Relaxed point defects in SrAl2Te4 (I422)

Each is one defect in a periodic cell, named by the atoms that it adds and removes. Nearby atoms may have rearranged, and its site needn't be the most stable one. Unless it was free, the lattice is the bulk crystal's, which may come from another functional.

One Te vacancy (Al16Sr8Te31, charge +2), relaxed in r2SCAN+rVV10:
55
Lattice="0 0 13.3763 8.3117 -8.3117 6.6882 8.3117 8.3117 6.6882" pbc="T T T"
Sr 4.283 4.132 3.465
Te 2.741 -1.414 5.016
Te 5.593 1.441 5.012
Al 7.488 -4.77 6.11
Al 4.176 -0.005 6.711
Sr 0.074 -0.02 6.772
Te 5.679 -1.437 8.341
Te 6.73 -5.733 8.358
Te 2.77 1.437 8.407
Te 6.907 2.747 8.358
Te 9.773 5.617 8.366
Sr 4.068 -4.064 10.012
Al 4.239 0.001 10.034
Sr 4.224 4.174 10.021
Al 8.331 4.186 10.043
Al 7.684 -4.99 10.615
Te 6.94 -2.756 11.646
Te 2.757 -1.394 11.704
Te 11.075 -1.385 11.655
Te 5.63 1.475 11.7
Te 13.965 1.468 11.725
Te 9.785 2.748 11.693
Te 6.9 5.632 11.713
Te 9.828 -5.652 11.81
Al 8.37 -4.107 13.432
Sr 0.087 -0.082 13.391
Al 12.486 0.015 13.402
Al 4.156 0.087 13.369
Sr 8.327 0.068 13.382
Al 8.337 4.177 13.363
Te 6.905 -5.563 15.049
Te 9.815 -2.654 15.041
Te 5.591 -1.383 14.996
Te 13.917 -1.435 15.05
Te 11.026 1.451 15.042
Te 9.77 5.62 15.036
Te 2.716 1.525 15.063
Te 6.902 2.753 15.053
Sr 4.135 -4.081 16.633
Al 8.361 -4.092 16.66
Al 4.146 0.021 16.693
Al 12.476 0.02 16.688
Al 8.335 4.194 16.712
Te 6.815 -2.635 18.282
Te 9.714 -5.52 18.446
Te 11.081 -1.39 18.441
Te 13.931 1.501 18.362
Te 9.78 2.763 18.38
Te 6.914 5.628 18.403
Sr 8.285 0.132 19.939
Al 12.508 0.021 20.114
Al 8.344 4.182 20.07
Te 11.033 1.461 21.72
Te 13.928 -1.432 21.75
Al 12.487 0.041 23.359

One Te vacancy (Al16Sr8Te31, charge +1, atomic moments summing to 0.4 μB), relaxed in r2SCAN+rVV10:
55
Lattice="0 0 13.3763 8.3117 -8.3117 6.6882 8.3117 8.3117 6.6882" pbc="T T T"
Sr 4.263 4.136 3.484
Te 2.738 -1.418 5.017
Te 5.596 1.442 5.013
Al 7.485 -4.815 6.055
Al 4.176 -0.007 6.71
Sr 0.039 -0.011 6.769
Te 5.679 -1.433 8.342
Te 6.792 -5.672 8.356
Te 2.771 1.432 8.402
Te 6.903 2.75 8.353
Te 9.778 5.62 8.359
Sr 4.135 -4.087 10.032
Al 4.235 0.001 10.034
Sr 4.222 4.19 10.011
Al 8.336 4.185 10.035
Al 7.644 -4.986 10.661
Te 13.959 1.446 11.632
Te 6.974 -2.685 11.667
Te 2.755 -1.397 11.703
Te 11.05 -1.426 11.703
Te 5.629 1.475 11.7
Te 9.779 2.75 11.7
Te 6.903 5.627 11.705
Te 9.838 -5.626 11.822
Al 8.388 -4.072 13.426
Sr 0.066 -0.017 13.373
Al 12.506 0.035 13.37
Al 4.155 0.084 13.369
Sr 8.342 0.068 13.392
Al 8.335 4.181 13.37
Te 6.928 -5.539 15.049
Te 9.836 -2.631 15.041
Te 5.584 -1.382 15.002
Te 11.062 1.465 15.043
Te 9.774 5.623 15.042
Te 13.932 -1.4 15.051
Te 2.72 1.525 15.063
Te 6.905 2.749 15.058
Sr 4.143 -4.114 16.635
Al 8.398 -4.075 16.664
Al 4.145 0.021 16.695
Al 12.498 0.04 16.723
Al 8.336 4.198 16.713
Te 6.843 -2.624 18.268
Te 9.783 -5.488 18.426
Te 11.038 -1.415 18.394
Te 9.781 2.763 18.374
Te 6.915 5.63 18.409
Te 13.91 1.496 18.457
Sr 8.289 0.111 19.923
Al 12.443 -0.03 20.121
Al 8.348 4.182 20.069
Te 13.863 -1.526 21.734
Te 10.941 1.399 21.736
Al 12.435 -0.024 23.35

One Sr vacancy (Al16Sr7Te32, charge -2), relaxed in r2SCAN+rVV10:
55
Lattice="0 0 13.3763 8.3117 -8.3117 6.6882 8.3117 8.3117 6.6882" pbc="T T T"
Te 2.733 -1.422 5.009
Te 5.618 1.422 5.013
Sr 0.004 0.001 6.683
Al 4.17 0.002 6.681
Te 9.742 -2.731 8.344
Te 5.617 -1.427 8.338
Te 6.888 2.729 8.349
Te 6.861 -5.6 8.37
Te 2.734 1.418 8.362
Te 9.77 5.592 8.365
Al 8.275 -4.155 10.001
Sr 4.176 -4.139 10.023
Al 4.161 -0.042 10.048
Al 12.468 0.032 10.048
Sr 12.452 4.135 10.026
Al 8.351 4.159 10.001
Te 9.731 -5.584 11.687
Te 6.887 -2.703 11.71
Te 2.717 -1.454 11.682
Te 11.044 -1.434 11.703
Te 5.584 1.429 11.699
Te 13.911 1.449 11.678
Te 9.736 2.695 11.699
Te 6.894 5.581 11.698
Al 8.315 -4.148 13.37
Al 4.091 0.002 13.367
Sr 8.314 -0.002 13.371
Al 12.534 0 13.367
Al 8.315 4.14 13.368
Te 6.897 -5.586 15.048
Te 9.738 -2.702 15.034
Te 13.911 -1.456 15.048
Te 5.581 -1.429 15.032
Te 11.046 1.429 15.039
Te 6.89 2.698 15.035
Te 9.734 5.581 15.04
Te 2.72 1.453 15.061
Al 8.35 -4.158 16.739
Sr 12.454 -4.139 16.714
Al 4.158 0.034 16.69
Al 12.473 -0.042 16.687
Sr 4.176 4.138 16.712
Al 8.276 4.16 16.735
Te 9.767 -5.602 18.364
Te 6.882 -2.738 18.397
Te 11.015 -1.429 18.394
Te 13.895 1.417 18.379
Te 9.741 2.729 18.382
Te 6.862 5.595 18.374
Al 8.316 -4.229 20.058
Sr 8.315 -0.002 20.053
Al 12.457 0 20.056
Al 8.316 4.219 20.056
Te 13.893 -1.422 21.727
Te 11.011 1.421 21.725

One Sr vacancy (Al16Sr7Te32, charge -1, atomic moments summing to 0.6 μB), relaxed in r2SCAN+rVV10:
55
Lattice="0 0 13.3763 8.3117 -8.3117 6.6882 8.3117 8.3117 6.6882" pbc="T T T"
Te 2.737 -1.422 5.011
Te 5.622 1.422 5.008
Sr 0.004 -0.002 6.68
Al 4.176 0.001 6.681
Te 9.746 -2.741 8.339
Te 5.618 -1.428 8.347
Te 6.884 2.737 8.343
Te 6.87 -5.615 8.371
Te 2.736 1.419 8.357
Te 9.759 5.612 8.367
Sr 4.165 -4.152 10.024
Al 8.279 -4.157 10.005
Al 4.157 -0.037 10.045
Al 12.473 0.028 10.043
Al 8.347 4.159 10.004
Te 9.733 -5.581 11.692
Te 6.889 -2.697 11.703
Te 2.702 -1.447 11.681
Te 11.054 -1.435 11.708
Te 5.575 1.43 11.707
Te 13.925 1.443 11.677
Te 9.737 2.692 11.692
Te 6.893 5.576 11.702
Al 8.315 -4.142 13.369
Al 4.084 0 13.369
Sr 8.315 -0.003 13.368
Al 12.542 -0.001 13.368
Al 8.315 4.133 13.368
Te 6.894 -5.582 15.042
Te 9.74 -2.697 15.039
Te 5.575 -1.433 15.025
Te 11.053 1.428 15.034
Te 6.891 2.692 15.042
Te 9.737 5.575 15.036
Te 13.927 -1.446 15.051
Te 2.701 1.441 15.062
Al 8.346 -4.158 16.732
Sr 12.465 -4.151 16.711
Al 4.159 0.03 16.694
Al 12.475 -0.039 16.693
Sr 4.165 4.147 16.714
Al 8.28 4.161 16.731
Te 9.759 -5.612 18.363
Te 6.881 -2.742 18.401
Te 11.01 -1.427 18.387
Te 13.894 1.418 18.383
Te 9.745 2.739 18.39
Te 6.869 5.61 18.372
Al 8.315 -4.234 20.057
Sr 8.314 -0.002 20.055
Al 12.45 0.002 20.057
Al 8.315 4.226 20.057
Te 13.891 -1.424 21.722
Te 11.007 1.421 21.734
Sr 12.462 4.147 23.399

One interstitial Te atom (Al16Sr8Te33, charge -2), relaxed in r2SCAN+rVV10:
57
Lattice="0 0 13.3763 8.3117 -8.3117 6.6882 8.3117 8.3117 6.6882" pbc="T T T"
Sr 0.181 0.107 0.199
Te 0.791 -0.014 3.303
Al 3.433 0.006 3.326
Te 5.328 1.347 4.875
Te 3.011 -1.917 5.383
Sr 0.192 -0.109 6.415
Al 4.212 -0.086 6.722
Te 9.83 5.282 8.209
Te 6.861 -5.45 8.342
Te 2.729 1.392 8.349
Te 6.831 2.618 8.316
Te 9.739 -2.631 8.382
Te 5.694 -1.42 8.436
Sr 4.154 -4.136 10.03
Al 4.183 -0.001 10.025
Sr 4.16 4.127 10.016
Al 8.326 4.056 9.967
Al 8.309 -4.077 10.074
Te 5.696 1.415 11.612
Te 6.826 -2.644 11.745
Te 2.731 -1.394 11.71
Te 11.077 -1.407 11.702
Te 14.005 1.404 11.694
Te 9.743 2.609 11.667
Te 6.878 5.432 11.703
Te 9.813 -5.327 11.82
Al 4.204 0.099 13.334
Al 8.305 -3.993 13.432
Sr 8.264 0.008 13.427
Al 12.544 -0.005 13.361
Al 8.364 4.065 13.38
Te 3.019 1.945 14.67
Te 6.908 -5.549 15.014
Te 13.939 -1.471 15.032
Te 11.102 1.425 15.028
Te 6.892 2.662 15.05
Te 9.735 -2.562 15.109
Te 9.735 5.516 15.106
Te 5.316 -1.348 15.167
Al 8.288 -4.081 16.685
Al 12.532 -0.015 16.712
Al 8.293 4.075 16.736
Sr 4.21 4.209 16.738
Te 9.731 -5.519 18.313
Te 9.73 2.534 18.298
Te 6.893 -2.667 18.379
Te 11.107 -1.452 18.404
Te 13.937 1.45 18.38
Te 6.918 5.535 18.425
Al 8.356 -4.081 20.046
Sr 8.274 -0.026 20.012
Al 8.305 3.954 19.99
Al 12.546 -0.013 20.065
Te 14.01 -1.427 21.719
Te 11.081 1.386 21.728
Al 12.548 -0.017 23.396
Sr 12.517 4.098 23.393

One interstitial Te atom (Al16Sr8Te33, charge -1, atomic moments summing to 0.6 μB), relaxed in r2SCAN+rVV10:
57
Lattice="0 0 13.3763 8.3117 -8.3117 6.6882 8.3117 8.3117 6.6882" pbc="T T T"
Sr 0.137 0.083 0.11
Te 0.821 -0.013 3.308
Al 3.55 -0.003 3.331
Te 5.356 1.358 4.891
Te 2.988 -1.901 5.343
Sr 0.147 -0.091 6.517
Al 4.197 -0.075 6.718
Te 6.889 -5.48 8.349
Te 2.722 1.396 8.347
Te 6.837 2.633 8.319
Te 9.826 5.335 8.292
Te 9.751 -2.627 8.353
Te 5.674 -1.431 8.42
Sr 4.158 -4.147 10.028
Al 8.314 -4.045 10.041
Al 4.174 -0.006 10.024
Al 8.318 4.03 10.005
Sr 4.159 4.137 10.014
Te 5.673 1.422 11.623
Te 6.836 -2.654 11.738
Te 2.722 -1.404 11.708
Te 11.066 -1.411 11.698
Te 13.987 1.404 11.7
Te 9.752 2.609 11.69
Te 6.894 5.466 11.701
Te 9.822 -5.358 11.75
Al 4.189 0.078 13.332
Al 8.286 -4.052 13.407
Sr 8.267 0.005 13.427
Al 12.525 -0.007 13.365
Al 8.368 4.081 13.387
Te 2.991 1.913 14.708
Te 6.91 -5.588 15.014
Te 13.941 -1.463 15.029
Te 11.09 1.422 15.04
Te 9.733 -2.619 15.063
Te 5.344 -1.369 15.147
Te 6.896 2.678 15.057
Te 9.745 5.531 15.103
Al 8.294 -4.104 16.681
Al 12.529 -0.015 16.712
Al 8.302 4.098 16.741
Te 9.741 -5.539 18.311
Te 6.892 -2.687 18.376
Te 11.097 -1.45 18.397
Te 13.942 1.445 18.381
Te 9.736 2.604 18.351
Te 6.915 5.569 18.42
Al 8.366 -4.097 20.037
Sr 8.275 -0.02 20.003
Al 8.288 4.024 20.019
Al 12.531 -0.006 20.059
Te 13.996 -1.423 21.714
Te 11.073 1.396 21.733
Sr 12.54 -4.08 23.412
Al 12.537 -0.014 23.397
Sr 12.536 4.073 23.397

One interstitial Sr atom (Al16Sr9Te32, charge +2), relaxed in r2SCAN+rVV10:
57
Lattice="0 0 13.3763 8.3117 -8.3117 6.6882 8.3117 8.3117 6.6882" pbc="T T T"
Sr 0.036 -0.001 3.344
Te 2.709 -1.414 5.04
Te 5.616 1.436 4.985
Al 4.188 0.039 6.686
Sr 0.031 -0.009 7.284
Te 6.95 -5.636 8.33
Te 5.615 -1.455 8.308
Te 9.742 5.622 8.323
Te 9.801 -2.728 8.358
Te 2.801 1.479 8.39
Te 6.887 2.717 8.363
Sr 4.219 -4.192 10.023
Al 8.348 -4.133 10.022
Al 4.241 -0.012 10.018
Al 12.457 -0.012 10.027
Al 8.337 4.131 10.02
Sr 4.216 4.178 10.028
Te 9.745 -5.634 11.717
Te 6.897 -2.726 11.686
Te 2.797 -1.497 11.653
Te 11.079 -1.451 11.734
Te 5.616 1.43 11.725
Te 13.898 1.478 11.654
Te 9.79 2.711 11.671
Te 6.942 5.624 11.729
Sr 0.033 -0.014 12.786
Al 8.303 -4.153 13.377
Al 4.185 -0.059 13.351
Sr 8.348 -0.006 13.365
Al 12.508 0.044 13.358
Al 8.388 4.135 13.373
Te 9.792 -2.727 15.008
Te 5.614 -1.465 15.041
Te 13.985 -1.402 15.015
Te 2.712 1.395 15.011
Te 6.901 2.711 15.01
Te 6.862 -5.544 15.073
Te 11.075 1.444 15.052
Te 9.83 5.526 15.066
Sr 4.159 -4.142 16.709
Al 8.347 -4.108 16.711
Al 4.204 -0.018 16.707
Al 12.486 -0.003 16.713
Sr 4.163 4.122 16.711
Al 8.344 4.095 16.711
Te 9.828 -5.554 18.342
Te 6.902 -2.734 18.419
Te 11.073 -1.453 18.373
Te 13.981 1.395 18.413
Te 9.786 2.712 18.41
Te 6.86 5.532 18.352
Al 8.395 -4.16 20.044
Al 8.299 4.139 20.045
Sr 8.342 -0.008 20.053
Al 12.497 -0.049 20.069
Te 11.066 1.428 21.708
Te 13.888 -1.496 21.758

One interstitial Al atom (Al17Sr8Te32, charge +3), relaxed in r2SCAN+rVV10:
57
Lattice="0 0 13.3763 8.3117 -8.3117 6.6882 8.3117 8.3117 6.6882" pbc="T T T"
Al 1.526 -0.018 3.337
Te 2.957 -1.419 5.045
Te 5.725 1.563 5.058
Al 8.168 4.31 6.688
Al 4.276 0.209 6.772
Te 6.886 -5.698 8.281
Te 9.772 -2.793 8.329
Te 5.61 -1.417 8.319
Te 2.717 1.477 8.39
Te 6.905 2.813 8.406
Te 9.645 5.892 8.505
Al 8.282 -4.221 9.912
Sr 12.479 -4.096 10.048
Al 4.164 -0.007 10.022
Al 12.381 -0.011 10.022
Al 8.291 4.209 10.128
Te 9.641 -5.908 11.523
Te 6.901 -2.832 11.647
Te 2.716 -1.484 11.661
Te 10.979 -1.475 11.693
Te 5.61 1.407 11.719
Te 13.782 1.451 11.697
Te 9.776 2.775 11.708
Te 6.896 5.688 11.764
Al 4.273 -0.21 13.273
Sr 8.368 -0.02 13.333
Al 8.171 -4.331 13.356
Al 12.393 -0.025 13.392
Al 8.316 4.177 13.391
Te 9.76 -2.904 14.882
Te 5.718 -1.573 14.982
Te 13.89 -1.428 15.018
Te 2.949 1.404 15.013
Te 9.788 5.585 15.044
Te 6.819 -5.683 15.114
Te 10.97 1.411 15.083
Te 6.895 2.726 15.067
Al 8.332 -4.184 16.689
Sr 12.478 -4.097 16.739
Al 4.62 -0.005 16.71
Al 12.46 -0.01 16.712
Sr 12.472 4.085 16.688
Al 8.332 4.18 16.732
Te 10.971 -1.43 18.347
Te 6.817 5.671 18.316
Te 9.786 -5.602 18.365
Te 6.894 -2.737 18.361
Te 13.888 1.415 18.399
Te 9.758 2.889 18.532
Al 8.313 -4.197 20.026
Al 12.39 0.016 20.03
Sr 8.368 0.006 20.09
Sr 16.503 -0.067 20.415
Te 13.777 -1.469 21.713
Te 10.976 1.458 21.738
Sr 12.484 4.083 23.378
Sr 16.503 0.056 26.389

One interstitial Al atom (Al17Sr8Te32, charge +2, atomic moments summing to 0.4 μB), relaxed in r2SCAN+rVV10:
57
Lattice="0 0 13.3763 8.3117 -8.3117 6.6882 8.3117 8.3117 6.6882" pbc="T T T"
Al 1.097 -0.014 3.333
Te 2.823 -1.409 4.99
Te 5.67 1.51 5.037
Al 4.199 0.147 6.727
Al 8.251 4.223 6.684
Te 6.931 -5.683 8.339
Te 9.779 -2.758 8.335
Te 5.573 -1.429 8.307
Te 2.711 1.473 8.39
Te 6.898 2.754 8.384
Te 9.744 5.7 8.401
Al 8.321 -4.173 9.977
Al 4.157 -0.008 10.023
Al 12.431 -0.008 10.024
Al 8.325 4.162 10.066
Te 9.74 -5.714 11.635
Te 6.895 -2.771 11.67
Te 2.712 -1.486 11.664
Te 11.014 -1.457 11.701
Te 5.575 1.417 11.731
Te 13.849 1.448 11.693
Te 9.778 2.741 11.703
Te 6.939 5.672 11.708
Al 4.203 -0.156 13.317
Sr 8.354 -0.005 13.35
Al 8.253 -4.241 13.361
Al 12.445 -0.011 13.38
Al 8.329 4.173 13.37
Te 9.758 -2.805 14.969
Te 5.67 -1.526 15.004
Te 13.926 -1.429 15.018
Te 6.873 2.734 15.032
Te 9.778 5.584 15.043
Te 6.855 -5.63 15.08
Te 2.824 1.391 15.06
Te 11.021 1.422 15.066
Al 8.325 -4.164 16.711
Sr 12.489 -4.109 16.722
Al 4.448 -0.01 16.711
Al 12.487 -0.01 16.711
Sr 12.486 4.099 16.699
Al 8.322 4.158 16.711
Te 9.78 -5.598 18.37
Te 6.872 -2.747 18.396
Te 11.021 -1.435 18.363
Te 13.924 1.415 18.396
Te 9.753 2.79 18.444
Te 6.849 5.616 18.351
Al 8.329 -4.192 20.049
Al 12.444 0.004 20.042
Sr 8.355 -0.007 20.072
Sr 16.543 -0.023 20.32
Te 13.845 -1.462 21.724
Te 11.014 1.443 21.73
Sr 12.49 -4.101 23.423
Sr 12.493 4.087 23.376
Sr 16.544 0.012 26.479

Te in place of one Sr atom (Al16Sr7Te33, charge +2), relaxed in r2SCAN+rVV10:
56
Lattice="0 0 13.3763 8.3117 -8.3117 6.6882 8.3117 8.3117 6.6882" pbc="T T T"
Al 4.135 -0.029 3.336
Te 2.717 -1.454 5.014
Te 5.556 1.465 4.989
Al 4.144 0.003 6.677
Te 8.329 8.287 6.733
Te 6.947 -5.688 8.307
Te 9.748 -2.712 8.347
Te 6.873 2.714 8.349
Te 9.678 5.682 8.297
Te 5.555 -1.468 8.356
Te 2.719 1.448 8.353
Al 8.333 -4.175 10.021
Sr 12.44 -4.116 10.029
Al 4.136 0.017 10.025
Sr 4.173 4.124 10.04
Al 8.28 4.181 10.025
Te 9.763 -5.593 11.693
Te 6.845 -2.754 11.687
Te 2.628 -1.374 11.741
Te 11.028 -1.424 11.701
Te 5.601 1.429 11.698
Te 14.006 1.37 11.732
Te 9.769 2.756 11.674
Te 6.857 5.598 11.707
Sr 8.313 -8.309 13.373
Al 8.318 -4.163 13.367
Al 4.181 -0.006 13.365
Sr 8.314 0.002 13.368
Al 12.45 0.016 13.361
Al 8.311 4.167 13.368
Te 6.869 -5.589 15.036
Te 9.783 -2.749 15.048
Te 5.601 -1.435 15.034
Te 13.995 -1.367 14.985
Te 2.624 1.361 14.996
Te 11.027 1.437 15.039
Te 9.763 5.595 15.032
Te 6.845 2.756 15.055
Al 8.3 -4.174 16.712
Sr 4.203 -4.134 16.731
Al 12.492 0.025 16.71
Sr 12.444 4.133 16.713
Al 8.333 4.182 16.711
Te 9.685 -5.687 18.417
Te 6.889 -2.714 18.396
Te 11.068 -1.46 18.372
Te 13.908 1.453 18.387
Te 9.742 2.713 18.382
Te 6.945 5.691 18.431
Al 8.303 4.128 20.05
Al 8.325 -4.141 20.054
Sr 8.313 0 20.057
Al 12.475 0.009 20.057
Te 13.905 -1.444 21.717
Te 11.061 1.469 21.745
Al 12.492 -0.013 23.399

Te in place of one Sr atom (Al16Sr7Te33, charge -2), relaxed in r2SCAN+rVV10:
56
Lattice="0 0 13.3763 8.3117 -8.3117 6.6882 8.3117 8.3117 6.6882" pbc="T T T"
Te 2.855 -1.552 5.036
Te 5.591 1.441 5.014
Al 4.149 0.03 6.704
Sr 8.302 -0.007 6.682
Te 6.583 -5.201 8.258
Te 9.754 -2.693 8.342
Te 2.628 1.43 8.303
Te 6.844 2.682 8.346
Te 10.012 5.193 8.251
Te 5.588 -1.345 8.385
Te 8.31 8.311 8.979
Al 8.183 -4.05 9.945
Al 8.412 4.049 9.945
Sr 4.037 -4.032 10.027
Al 4.053 0.022 10.025
Te 9.719 -5.425 11.621
Te 2.565 -1.414 11.631
Te 14.031 1.414 11.623
Te 6.882 5.424 11.634
Te 6.852 -2.627 11.711
Te 9.743 2.616 11.696
Te 11.158 -1.439 11.772
Te 5.447 1.434 11.767
Al 8.304 -4.069 13.36
Al 3.981 -0.104 13.36
Sr 8.304 -0.003 13.351
Al 12.621 0.106 13.36
Al 8.302 4.059 13.358
Te 6.943 -5.579 14.997
Te 9.781 -2.666 15.028
Te 5.576 -1.457 14.982
Te 11.03 1.451 14.994
Te 6.821 2.661 15.028
Te 9.66 5.572 14.993
Te 13.963 -1.348 15.149
Te 2.652 1.348 15.169
Sr 12.414 -4.196 16.728
Al 8.359 -4.143 16.7
Al 4.227 -0.061 16.74
Al 12.389 0.047 16.735
Al 8.24 4.14 16.698
Te 6.907 -2.636 18.298
Te 9.694 2.628 18.287
Te 9.717 -5.573 18.4
Te 11.02 -1.449 18.391
Te 13.751 1.543 18.409
Te 6.88 5.56 18.408
Sr 16.618 0 19.231
Al 8.283 -4.091 20.014
Al 8.317 4.073 20.012
Al 12.451 -0.031 20.081
Te 13.972 -1.435 21.673
Te 11.005 1.333 21.769
Sr 12.499 -4.119 23.416
Al 12.547 -0.03 23.4
Sr 12.561 4.03 23.397

Te in place of one Sr atom (Al16Sr7Te33, charge -4), relaxed in r2SCAN+rVV10:
56
Lattice="0 0 13.3763 8.3117 -8.3117 6.6882 8.3117 8.3117 6.6882" pbc="T T T"
Te 2.741 -1.394 5.014
Te 5.645 1.45 5.062
Al 8.292 -4.28 6.705
Al 4.183 0.009 6.697
Sr 8.288 -0.005 6.712
Te 8.28 8.243 6.76
Te 5.65 -1.477 8.273
Te 6.866 2.769 8.335
Te 6.793 -5.55 8.442
Te 9.708 -2.753 8.383
Te 2.741 1.389 8.384
Te 9.833 5.509 8.445
Al 4.2 -0.13 10.037
Al 12.402 0.075 10.047
Al 8.39 4.077 10.029
Sr 4.128 -4.117 10.066
Al 8.2 -4.107 10.051
Sr 12.451 4.108 10.051
Te 13.884 1.47 11.633
Te 9.695 -5.561 11.706
Te 2.616 -1.379 11.667
Te 11.077 -1.436 11.745
Te 5.568 1.411 11.684
Te 6.917 5.547 11.703
Te 6.829 -2.659 11.781
Te 9.754 2.631 11.754
Al 8.301 -4.117 13.385
Al 4.011 0.039 13.369
Sr 8.307 -0.005 13.379
Al 12.611 0.02 13.405
Al 8.31 4.091 13.378
Te 9.758 -2.655 15.004
Te 5.537 -1.416 15.026
Te 6.841 2.626 14.97
Te 6.906 -5.567 15.055
Te 14.058 -1.345 15.1
Te 11.029 1.391 15.064
Te 2.778 1.537 15.138
Te 9.695 5.545 15.054
Al 8.388 -4.112 16.729
Sr 12.45 -4.065 16.714
Al 12.371 -0.192 16.715
Al 4.197 0.08 16.721
Al 8.195 4.071 16.715
Sr 4.215 4.163 16.745
Te 9.773 -5.576 18.341
Te 6.897 5.626 18.318
Te 6.88 -2.749 18.399
Te 13.825 1.36 18.379
Te 9.714 2.721 18.391
Te 10.892 -1.49 18.517
Al 12.384 -0.014 20.067
Sr 16.601 0.002 20.053
Al 8.327 4.293 20.055
Te 13.856 -1.399 21.738
Te 10.941 1.432 21.706

Te in place of one Sr atom (Al16Sr7Te33, charge +1, atomic moments summing to 0.6 μB), relaxed in r2SCAN+rVV10:
56
Lattice="0 0 13.3763 8.3117 -8.3117 6.6882 8.3117 8.3117 6.6882" pbc="T T T"
Te 2.737 -1.471 4.985
Te 5.607 1.419 4.979
Sr 0.001 0 6.627
Al 4.177 -0.031 6.652
Te 6.921 -5.595 8.327
Te 9.78 -2.74 8.302
Te 5.608 -1.492 8.308
Te 2.739 1.389 8.321
Te 6.845 2.743 8.307
Te 9.701 5.603 8.33
Te 8.312 -8.308 8.415
Al 8.35 -4.125 10.019
Sr 12.485 -4.107 10.045
Al 4.151 -0.075 9.994
Sr 4.141 4.104 10.046
Al 8.271 4.131 10.022
Te 2.639 -1.461 11.63
Te 13.988 1.463 11.627
Te 9.783 -5.578 11.665
Te 6.896 -2.707 11.673
Te 11.068 -1.386 11.684
Te 5.558 1.385 11.68
Te 9.73 2.707 11.662
Te 6.838 5.575 11.68
Al 8.349 -4.138 13.339
Al 4.092 -0.092 13.293
Sr 8.313 0.001 13.331
Al 12.53 0.099 13.29
Al 8.282 4.134 13.341
Te 6.922 -5.573 15.004
Te 9.806 -2.707 15.001
Te 5.574 -1.466 14.989
Te 13.917 -1.382 15.011
Te 2.714 1.387 15.024
Te 11.053 1.468 14.997
Te 6.826 2.705 15.006
Te 9.708 5.574 15
Sr 4.206 -4.168 16.729
Al 8.385 -4.165 16.683
Al 4.189 -0.041 16.71
Al 12.44 0.039 16.709
Al 8.241 4.171 16.682
Sr 12.421 4.171 16.73
Te 9.774 -5.68 18.311
Te 6.852 5.679 18.322
Te 6.929 -2.755 18.374
Te 11.02 -1.417 18.357
Te 13.889 1.473 18.358
Te 9.699 2.76 18.366
Al 8.412 -4.222 19.977
Sr 8.314 0.002 20.02
Al 12.446 0.038 20.028
Al 8.218 4.221 19.981
Te 13.882 -1.393 21.684
Te 11.016 1.49 21.697
Al 12.478 0.069 23.371

Te in place of one Sr atom (Al16Sr7Te33, charge -1, atomic moments summing to 0.6 μB), relaxed in r2SCAN+rVV10:
56
Lattice="0 0 13.3763 8.3117 -8.3117 6.6882 8.3117 8.3117 6.6882" pbc="T T T"
Te 2.73 -1.477 5.003
Te 5.573 1.425 4.995
Al 4.138 -0.005 6.676
Te 6.733 -5.354 8.317
Te 9.78 -2.706 8.335
Te 5.586 -1.428 8.331
Te 2.682 1.406 8.336
Te 6.824 2.7 8.335
Te 9.871 5.35 8.314
Al 8.266 -4.069 9.993
Al 4.104 -0.053 10.019
Al 8.332 4.069 9.992
Sr 4.094 -4.095 10.062
Sr 12.483 -4.116 10.085
Sr 4.121 4.111 10.084
Te 9.722 -5.55 11.633
Te 2.615 -1.465 11.636
Te 13.986 1.459 11.631
Te 6.879 5.54 11.646
Te 6.881 -2.662 11.72
Te 11.08 -1.394 11.713
Te 5.523 1.391 11.711
Te 9.714 2.652 11.706
Al 8.338 -4.122 13.35
Al 4.049 -0.112 13.314
Al 12.549 0.114 13.313
Al 8.267 4.108 13.35
Sr 8.3 -0.003 13.378
Te 6.925 -5.566 15.017
Te 9.802 -2.7 15.012
Te 5.561 -1.462 15.008
Te 13.926 -1.381 15.035
Te 2.675 1.376 15.048
Te 11.04 1.453 15.021
Te 6.804 2.691 15.019
Te 9.68 5.56 15.009
Te 16.609 -0.002 15.18
Al 8.38 -4.15 16.706
Al 4.165 -0.038 16.717
Al 12.443 0.029 16.718
Al 8.222 4.15 16.705
Te 6.917 -2.684 18.339
Te 9.687 2.678 18.327
Te 9.745 -5.613 18.371
Te 11.034 -1.433 18.375
Te 13.874 1.473 18.377
Te 6.858 5.606 18.38
Sr 16.614 -0.003 19.907
Al 8.346 -4.143 20.01
Sr 8.302 -0.003 20.047
Al 8.261 4.133 20.009
Al 12.463 0.004 20.052
Te 13.918 -1.414 21.703
Te 11.012 1.42 21.711
Al 12.499 0.044 23.392
Sr 12.51 4.09 23.439

Te in place of one Sr atom (Al16Sr7Te33, charge -3, atomic moments summing to 0.5 μB), relaxed in r2SCAN+rVV10:
56
Lattice="0 0 13.3763 8.3117 -8.3117 6.6882 8.3117 8.3117 6.6882" pbc="T T T"
Te 2.736 -1.402 5.016
Te 5.644 1.437 5.081
Al 8.299 -4.266 6.7
Al 4.171 -0.003 6.701
Sr 8.298 -0.018 6.699
Al 8.309 4.248 6.688
Te 5.612 -1.456 8.337
Te 6.808 -5.55 8.43
Te 9.721 -2.746 8.359
Te 2.727 1.41 8.371
Te 6.868 2.732 8.352
Te 9.792 5.517 8.435
Al 8.222 -4.103 10.038
Al 4.164 -0.066 10.05
Al 12.39 0.06 10.032
Al 8.371 4.076 10.036
Sr 12.426 4.134 10.033
Sr 4.143 -4.126 10.051
Te 13.819 1.509 11.616
Te 9.702 -5.559 11.699
Te 2.686 -1.431 11.689
Te 11.051 -1.437 11.729
Te 5.558 1.416 11.71
Te 6.909 5.552 11.707
Te 6.841 -2.667 11.768
Te 9.746 2.64 11.75
Al 8.304 -4.126 13.384
Al 4.039 0.026 13.402
Sr 8.305 -0.013 13.384
Al 12.57 0.022 13.367
Te 16.598 -0.02 13.407
Al 8.307 4.1 13.38
Te 9.759 -2.675 15.016
Te 5.557 -1.428 15.042
Te 6.857 2.64 14.999
Te 6.9 -5.562 15.062
Te 13.933 -1.425 15.078
Te 11.047 1.416 15.052
Te 2.792 1.525 15.149
Te 9.703 5.55 15.056
Al 8.37 -4.114 16.737
Sr 12.459 -4.124 16.721
Al 12.435 -0.071 16.717
Al 4.21 0.069 16.733
Sr 4.192 4.143 16.74
Al 8.228 4.071 16.72
Te 9.785 -5.56 18.345
Te 6.841 5.543 18.327
Te 6.875 -2.746 18.415
Te 10.978 -1.458 18.424
Te 13.865 1.406 18.405
Te 9.73 2.718 18.399
Al 12.416 -0.01 20.067
Sr 16.612 -0.003 20.067
Te 13.864 -1.405 21.74
Te 10.948 1.429 21.693
